Relaxed structures from a DFT study of O on As's site at the As core of the 90° Shockley partial in GaAs (F-43m)

They can include metastable forms and reference structures, such as a clean host or a free molecule. Learned potentials proposed many of the starting structures, and made any amorphous part.

The defect in the dipole's cell (As287Ga288O, charge +1), relaxed in r2SCAN:
576
Lattice="19.6274 -19.6999 0.0151 21.968 19.6999 -0.0305 0 0 16.0337" pbc="T T T"
Ga 22.724 -15.998 0.011
As 15.682 -13.532 0.009
As 22.625 -13.54 0.008
Ga 18.006 -12.709 0.01
As 10.983 -10.256 0.019
As 17.975 -10.248 0.007
As 24.88 -10.237 0.004
Ga 20.296 -9.433 0.005
Ga 27.182 -9.44 -0.001
As 20.332 -6.973 0.005
As 27.208 -6.993 0.005
Ga 22.648 -6.151 0.004
Ga 8.597 -6.116 0.017
Ga 15.707 -6.137 0
As 29.584 -3.769 -0.002
As 8.503 -3.659 0.018
Ga 3.805 -2.866 0.014
Ga 18.196 -2.866 -0.002
As 18.532 -0.421 -0.001
Ga 1.102 0.415 0.021
As 35.445 2.822 -0.002
As 21.137 2.874 -0.006
As 14.355 3.007 -0.008
Ga 23.465 3.711 -0.01
Ga 37.758 3.711 -0.015
Ga 16.638 3.752 0
As 30.605 6.086 0.021
As 16.708 6.187 0.009
As 23.58 6.163 -0.004
Ga 19.001 6.991 0
Ga 25.911 6.974 -0.003
Ga 32.94 6.953 -0.004
As 12.128 9.428 -0.011
As 19.022 9.438 0.008
As 25.948 9.434 -0.003
Ga 14.432 10.193 0.037
Ga 21.319 10.265 -0.004
Ga 28.274 10.259 0.009
As 21.278 12.72 -0.007
As 28.248 12.723 -0.006
Ga 16.694 13.462 0.001
Ga 23.582 13.543 -0.012
As 23.466 15.998 -0.023
Ga 18.829 16.797 -0.027
Ga 29.518 -6.219 0.064
As 3.444 -0.415 0.076
Ga 7.906 0.398 0.058
Ga 30.588 3.595 0.066
As 14.419 12.63 0.095
Ga 31.884 -3.045 0.241
Ga 13.885 0.623 0.269
As 32.426 -0.65 0.719
Ga 11.641 0.611 1.303
As 34.717 -0.621 1.741
Ga 12.182 -6.048 1.943
As 12.245 -3.565 1.852
As 28.794 -0.48 1.928
Ga 24.322 0.424 1.92
As 10.968 2.934 1.895
Ga 8.701 7.005 1.949
As 16.981 -16.817 2.009
Ga 19.288 -15.986 2.014
As 19.171 -13.534 2.012
As 26.045 -13.509 1.991
Ga 14.477 -12.742 2.015
Ga 21.478 -12.717 2.01
As 14.471 -10.26 2.008
As 21.441 -10.261 2.008
As 28.306 -10.263 1.996
Ga 30.615 -9.521 2.017
Ga 9.82 -9.39 2.027
Ga 16.807 -9.43 2.013
Ga 23.741 -9.437 2.009
As 30.613 -7.096 2.044
As 16.846 -6.961 2.018
As 23.772 -6.984 2.006
As 9.832 -6.898 2.016
Ga 19.183 -6.15 2.009
Ga 26.075 -6.183 2.001
As 5.018 -3.671 2.028
As 19.33 -3.69 2.004
As 26.174 -3.725 1.985
Ga 35.11 -3.037 2.016
Ga 21.673 -2.858 1.975
Ga 28.465 -2.929 1.982
Ga 14.689 -2.803 1.98
As 21.973 -0.409 1.975
Ga 17.498 0.414 2.03
Ga 39.268 0.43 1.968
As 4.237 2.869 2
As 17.712 2.871 2.006
As 24.636 2.868 1.976
Ga 34.161 3.575 2.003
Ga 6.491 3.75 1.961
Ga 20.013 3.702 2.003
Ga 27.011 3.654 1.975
Ga 13.207 3.827 1.969
As 27.092 6.126 1.988
As 34.105 6.074 1.992
As 13.264 6.248 2.004
As 20.124 6.156 2.006
Ga 29.44 6.935 2.031
Ga 15.572 6.98 2.016
Ga 22.431 6.989 2.001
As 15.581 9.415 2.037
As 22.469 9.446 2.003
As 29.466 9.424 2.01
Ga 17.869 10.24 2.014
Ga 24.786 10.27 2.001
As 17.833 12.688 2.017
As 24.759 12.731 1.997
Ga 20.117 13.524 2.001
Ga 27.079 13.568 2.001
As 19.989 15.976 1.981
Ga 22.273 16.814 1.979
As 21.952 19.271 1.983
Ga 32.897 -6.316 2.135
Ga 7.342 -2.792 2.065
As 15.208 -0.391 2.062
Ga 4.644 0.42 2.065
As 31.712 2.766 2.126
As 7.029 -0.338 2.203
As 32.867 -3.886 2.261
Ga 31.038 0.395 2.436
As 11.754 -0.357 3.634
Ga 11.194 -2.748 3.913
As 38.073 -0.432 3.912
Ga 27.642 0.413 3.875
Ga 35.695 0.417 3.877
Ga 9.856 3.8 3.926
As 9.845 6.232 3.946
As 20.438 -16.826 4.017
Ga 22.731 -15.998 4.021
As 15.679 -13.542 4.014
As 22.618 -13.547 4.015
Ga 18.003 -12.717 4.014
Ga 24.909 -12.727 4.009
As 10.986 -10.26 4.025
As 17.974 -10.258 4.013
As 24.865 -10.279 4.01
Ga 27.158 -9.486 4.003
Ga 13.311 -9.384 4.005
Ga 20.293 -9.442 4.011
As 20.33 -6.983 4.009
As 27.158 -7.05 4.007
As 13.33 -6.895 3.983
Ga 29.464 -6.341 4.034
Ga 22.641 -6.155 4.004
Ga 15.688 -6.105 4.02
Ga 8.675 -6.001 4.027
As 29.471 -3.926 3.965
As 36.235 -3.77 4.043
As 22.764 -3.699 3.992
As 15.793 -3.639 4.027
As 8.699 -3.493 4.031
Ga 3.774 -2.88 4.021
Ga 25.069 -2.87 3.976
Ga 18.18 -2.847 4.009
As 3.438 -0.424 4.018
As 25.347 -0.421 3.96
Ga 1.122 0.418 3.994
Ga 14.05 0.406 4.049
Ga 20.87 0.421 4.014
As 28.151 2.829 4.01
As 14.277 2.883 3.963
As 21.154 2.871 3.999
As 35.418 2.858 3.993
As 7.573 2.997 3.99
Ga 16.575 3.685 4.004
Ga 23.483 3.703 3.985
Ga 37.758 3.701 3.976
As 16.677 6.139 4.019
As 23.596 6.163 3.996
Ga 32.946 6.947 4.005
Ga 12.134 7.015 4.013
Ga 18.975 6.963 4.01
Ga 25.928 6.981 3.992
As 12.128 9.442 4.027
As 19.006 9.416 4.015
As 25.972 9.451 3.997
Ga 21.304 10.251 4.008
Ga 28.304 10.296 4.007
As 21.268 12.707 4.006
As 28.308 12.782 3.998
Ga 16.69 13.48 4.03
Ga 23.571 13.531 3.999
As 23.44 15.985 3.991
Ga 18.849 16.816 3.986
As 18.525 -0.403 4.072
Ga 30.573 3.614 4.119
As 30.601 6.097 4.067
Ga 14.439 10.185 4.05
As 14.426 12.614 4.096
Ga 31.672 -3.045 4.247
Ga 8.068 0.608 4.29
As 31.158 -0.64 4.755
Ga 10.307 0.601 5.33
As 28.851 -0.62 5.734
Ga 28.406 -3.016 5.919
As 34.777 -0.482 5.924
Ga 39.247 0.418 5.928
As 10.938 2.927 5.909
As 16.96 -16.826 6.016
Ga 19.274 -15.997 6.02
As 19.162 -13.541 6.022
As 26.043 -13.505 6.027
Ga 14.515 -12.698 6.018
Ga 21.471 -12.726 6.021
As 21.432 -10.269 6.019
As 28.308 -10.261 6.007
As 14.49 -10.231 6.006
Ga 30.607 -9.484 6.046
Ga 9.821 -9.392 6.029
Ga 16.823 -9.42 6.016
Ga 23.732 -9.449 6.01
As 16.862 -6.961 6.011
As 23.753 -6.997 6.012
As 9.831 -6.901 6.028
Ga 19.196 -6.151 6.014
Ga 26.053 -6.209 6.004
Ga 12.179 -6.049 6.007
As 26.123 -3.761 5.992
As 4.995 -3.701 6.015
As 19.329 -3.695 6.009
As 12.234 -3.562 6.004
Ga 21.662 -2.859 6.002
Ga 35.076 -2.946 6.029
Ga 7.304 -2.812 6.014
As 21.986 -0.413 6.012
Ga 24.297 0.446 5.977
As 4.233 2.875 6.014
As 17.694 2.865 6.011
As 24.618 2.886 6.001
Ga 13.224 3.727 5.98
Ga 20.01 3.688 6.001
Ga 26.972 3.701 5.985
Ga 34.242 3.694 6.035
Ga 6.498 3.753 6.02
As 20.122 6.147 6.009
As 13.246 6.182 6.013
As 27.08 6.158 6.009
As 34.159 6.155 6.009
Ga 8.707 6.998 5.967
Ga 15.55 6.957 6.026
Ga 22.432 6.975 6.001
Ga 29.425 6.97 6.045
As 22.469 9.433 6.007
As 29.46 9.447 6.021
Ga 17.863 10.222 6.022
Ga 24.785 10.253 6.003
As 17.834 12.67 6.025
As 24.751 12.712 6
Ga 20.113 13.529 6.009
Ga 27.068 13.544 5.997
As 19.982 15.987 6.007
Ga 22.271 16.823 5.999
As 21.969 19.284 5.966
As 30.603 -7.051 6.063
Ga 32.901 -6.299 6.105
Ga 14.648 -2.777 6.053
As 6.748 -0.401 6.096
Ga 4.467 0.412 6.055
Ga 17.323 0.421 6.069
As 31.912 2.828 6.141
As 15.57 9.399 6.053
As 32.865 -3.865 6.178
As 14.931 -0.326 6.197
Ga 32.556 0.453 6.435
As 10.197 -0.386 7.638
Ga 27.883 0.436 7.844
Ga 10.817 -2.773 7.912
As 25.5 -0.408 7.925
Ga 35.929 0.389 7.881
Ga 9.872 3.777 7.929
As 20.432 -16.825 8.027
Ga 22.724 -15.997 8.027
As 15.684 -13.53 8.027
As 22.625 -13.539 8.025
Ga 18.008 -12.707 8.029
Ga 24.907 -12.68 8.018
As 10.984 -10.251 8.037
As 17.976 -10.247 8.026
As 24.878 -10.235 8.018
Ga 13.319 -9.413 8.014
Ga 20.297 -9.432 8.025
Ga 27.18 -9.443 8.007
As 20.335 -6.972 8.026
As 27.198 -6.992 8.011
As 13.359 -6.94 7.99
Ga 22.653 -6.153 8.022
Ga 8.598 -6.116 8.034
Ga 15.708 -6.136 8.017
As 29.585 -3.752 7.963
As 8.504 -3.659 8.034
As 15.838 -3.68 8.011
As 22.776 -3.69 8.02
Ga 3.807 -2.866 8.032
Ga 18.197 -2.865 8.016
Ga 25.088 -2.846 7.983
As 18.532 -0.421 8.015
As 38.22 -0.438 7.967
Ga 1.103 0.415 8.039
Ga 20.848 0.426 7.994
As 35.448 2.825 8.019
As 7.63 2.883 8.001
As 21.139 2.873 8.01
As 28.186 2.864 7.974
As 14.357 3.005 8.01
Ga 23.466 3.711 8.004
Ga 37.762 3.713 8.004
Ga 16.64 3.751 8.018
As 30.606 6.099 8.046
As 9.838 6.215 7.97
As 16.71 6.186 8.027
As 23.581 6.163 8.012
Ga 12.125 7.015 8.017
Ga 19.002 6.99 8.016
Ga 25.912 6.973 8.016
Ga 32.943 6.96 8.014
As 19.023 9.436 8.024
As 25.949 9.433 8.015
Ga 21.32 10.264 8.013
Ga 28.275 10.259 8.026
As 21.279 12.719 8.011
As 28.248 12.723 8.011
Ga 16.682 13.47 8.022
Ga 23.583 13.542 8.006
As 23.468 15.997 7.998
Ga 18.811 16.796 8.018
Ga 29.496 -6.216 8.059
As 36.17 -3.789 8.05
As 3.444 -0.415 8.096
Ga 7.907 0.399 8.076
Ga 30.595 3.614 8.097
As 12.11 9.462 8.051
Ga 14.423 10.203 8.057
As 14.401 12.641 8.098
Ga 31.883 -3.005 8.23
Ga 13.886 0.622 8.286
As 32.434 -0.624 8.715
Ga 11.642 0.61 9.32
Ga 28.314 -2.768 9.706
As 34.709 -0.612 9.76
As 12.244 -3.566 9.869
Ga 24.31 0.436 9.938
As 10.969 2.934 9.913
As 16.986 -16.814 10.028
Ga 19.293 -15.982 10.033
As 19.176 -13.529 10.03
As 26.05 -13.495 10.008
Ga 14.477 -12.742 10.032
Ga 21.483 -12.712 10.029
As 14.47 -10.26 10.026
As 21.449 -10.255 10.028
As 28.306 -10.236 10.014
Ga 9.82 -9.389 10.046
Ga 16.806 -9.43 10.031
Ga 23.752 -9.431 10.03
As 16.845 -6.962 10.036
As 23.782 -6.976 10.029
As 9.831 -6.897 10.033
Ga 19.182 -6.15 10.029
Ga 26.094 -6.201 10.023
Ga 12.182 -6.049 9.96
As 5.023 -3.67 10.044
As 19.316 -3.69 10.033
As 26.156 -3.733 10.033
Ga 21.65 -2.852 10.019
Ga 14.688 -2.806 9.995
As 21.965 -0.405 9.996
As 28.791 -0.413 9.954
Ga 17.498 0.413 10.047
Ga 39.27 0.433 9.988
As 4.241 2.876 10.016
As 17.715 2.87 10.021
As 24.631 2.876 9.999
Ga 34.165 3.576 10.023
Ga 20.015 3.701 10.018
Ga 27.003 3.663 10.013
Ga 6.495 3.76 9.979
Ga 13.209 3.826 9.987
As 27.09 6.132 10.015
As 34.103 6.074 10.01
As 13.267 6.247 10.024
As 20.127 6.155 10.021
Ga 8.706 7.022 9.97
Ga 15.574 6.984 10.032
Ga 22.433 6.988 10.018
As 22.472 9.445 10.019
As 29.465 9.428 10.03
Ga 17.871 10.238 10.029
Ga 24.788 10.27 10.018
As 17.83 12.686 10.031
As 24.762 12.73 10.013
Ga 20.115 13.522 10.018
Ga 27.08 13.569 10.018
As 19.994 15.976 10.004
Ga 22.277 16.817 9.999
As 21.954 19.275 10.004
Ga 30.585 -9.423 10.074
As 30.56 -6.95 10.123
Ga 32.885 -6.307 10.134
Ga 35.018 -3.032 10.083
Ga 7.345 -2.791 10.081
As 15.209 -0.395 10.077
Ga 4.647 0.425 10.083
Ga 29.438 6.941 10.055
As 15.581 9.42 10.051
As 7.03 -0.337 10.22
As 31.713 2.759 10.156
As 32.724 -3.886 10.309
Ga 31.075 0.376 10.466
As 11.754 -0.359 11.65
Ga 11.193 -2.749 11.93
As 38.068 -0.429 11.928
Ga 27.62 0.398 11.928
Ga 35.691 0.421 11.896
Ga 9.858 3.803 11.942
As 20.449 -16.815 12.034
Ga 22.743 -15.981 12.038
As 15.68 -13.541 12.031
As 22.637 -13.525 12.032
Ga 18.005 -12.716 12.032
Ga 24.931 -12.69 12.027
As 10.984 -10.265 12.043
As 17.976 -10.257 12.03
As 24.909 -10.227 12.029
Ga 13.308 -9.387 12.022
Ga 20.296 -9.44 12.029
Ga 27.215 -9.406 12.025
As 20.333 -6.981 12.027
As 13.327 -6.898 12
As 27.244 -6.931 12.042
Ga 22.645 -6.155 12.028
Ga 15.684 -6.107 12.038
Ga 8.675 -6.001 12.044
As 22.774 -3.698 12.019
As 15.784 -3.64 12.046
As 8.7 -3.493 12.048
Ga 3.781 -2.877 12.036
Ga 25.078 -2.859 12.035
Ga 18.167 -2.846 12.034
As 3.441 -0.421 12.034
As 25.328 -0.415 11.981
Ga 1.127 0.427 12.011
Ga 20.865 0.426 12.037
As 28.149 2.813 12.04
As 14.282 2.875 11.975
As 21.15 2.875 12.018
As 35.421 2.859 12.011
As 7.574 3.001 12.007
Ga 16.577 3.684 12.019
Ga 23.479 3.707 12.009
Ga 37.762 3.703 11.994
As 16.68 6.138 12.032
As 9.846 6.238 11.962
As 23.594 6.165 12.016
Ga 32.942 6.941 12.025
Ga 12.132 7.027 12.022
Ga 18.978 6.961 12.024
Ga 25.926 6.985 12.016
As 19.01 9.413 12.028
As 12.127 9.461 12.035
As 25.971 9.454 12.017
Ga 21.308 10.25 12.024
Ga 28.303 10.299 12.026
As 21.271 12.705 12.02
As 28.308 12.783 12.016
Ga 16.684 13.471 12.042
Ga 23.573 13.532 12.014
As 23.45 15.986 12.004
Ga 18.836 16.819 11.994
As 36.218 -3.778 12.053
As 18.522 -0.403 12.09
Ga 14.051 0.4 12.064
Ga 30.569 3.603 12.145
As 30.597 6.089 12.086
Ga 14.441 10.197 12.063
As 14.415 12.625 12.105
Ga 29.516 -6.012 12.16
Ga 31.425 -3.217 12.331
Ga 8.069 0.61 12.306
O 29.66 -4.042 12.441
As 31.111 -0.748 12.753
Ga 10.308 0.601 13.345
As 28.833 -0.744 13.716
Ga 28.593 -3.203 13.859
As 34.772 -0.488 13.937
Ga 39.247 0.42 13.944
As 10.939 2.926 13.923
As 16.963 -16.824 14.032
Ga 19.277 -15.995 14.036
As 19.165 -13.54 14.038
As 26.047 -13.497 14.044
Ga 14.507 -12.708 14.035
Ga 21.474 -12.723 14.037
As 21.437 -10.268 14.035
As 14.485 -10.239 14.022
As 28.312 -10.248 14.027
Ga 30.603 -9.464 14.043
Ga 9.82 -9.394 14.046
Ga 16.818 -9.424 14.032
Ga 23.738 -9.449 14.029
As 16.858 -6.964 14.027
As 23.752 -7.001 14.033
As 9.83 -6.903 14.045
Ga 19.192 -6.151 14.03
Ga 26.048 -6.224 14.034
Ga 12.177 -6.051 14.024
As 26.231 -3.793 13.965
As 4.997 -3.7 14.032
As 19.326 -3.696 14.024
As 12.231 -3.564 14.022
Ga 21.66 -2.862 14.024
Ga 35.048 -2.947 14.018
Ga 7.305 -2.811 14.031
As 21.982 -0.415 14.03
Ga 24.292 0.446 14.012
As 4.236 2.88 14.031
As 17.692 2.866 14.029
As 24.615 2.885 14.021
Ga 13.227 3.719 13.988
Ga 20.007 3.69 14.02
Ga 26.972 3.693 14.014
Ga 34.225 3.67 14.049
Ga 6.5 3.759 14.035
As 20.12 6.148 14.027
As 34.15 6.136 14.026
As 13.252 6.172 14.01
As 27.079 6.152 14.027
Ga 8.709 7.007 13.981
Ga 15.552 6.958 14.037
Ga 22.431 6.977 14.021
As 22.468 9.434 14.025
As 29.459 9.444 14.038
Ga 17.868 10.218 14.034
Ga 24.784 10.256 14.021
As 17.838 12.664 14.034
As 24.751 12.715 14.017
Ga 20.115 13.529 14.02
Ga 27.067 13.546 14.014
As 19.992 15.987 14.004
Ga 22.279 16.826 14.005
As 21.971 19.287 13.979
As 30.615 -7.02 14.086
Ga 32.921 -6.309 14.145
Ga 14.643 -2.777 14.073
As 6.749 -0.401 14.111
Ga 4.469 0.415 14.071
Ga 17.321 0.422 14.088
As 31.899 2.771 14.146
Ga 29.422 6.967 14.063
As 15.574 9.4 14.062
As 32.832 -3.881 14.194
As 14.93 -0.327 14.214
Ga 32.529 0.374 14.448
As 10.197 -0.386 15.654
Ga 10.816 -2.773 15.93
As 25.504 -0.429 15.939
Ga 27.89 0.368 15.881
Ga 35.921 0.387 15.899
Ga 9.871 3.773 15.942
As 20.432 -16.826 16.043
Ga 24.907 -12.682 16.037
Ga 13.317 -9.416 16.031
As 13.358 -6.942 16.007
As 36.2 -3.797 16.013
As 15.837 -3.68 16.028
As 22.82 -3.693 16.005
Ga 25.159 -2.872 15.98
As 38.217 -0.438 15.979
Ga 20.848 0.427 16.014
As 28.191 2.817 15.973
As 7.629 2.881 16.016
As 9.839 6.21 15.98
Ga 12.133 6.991 16.01
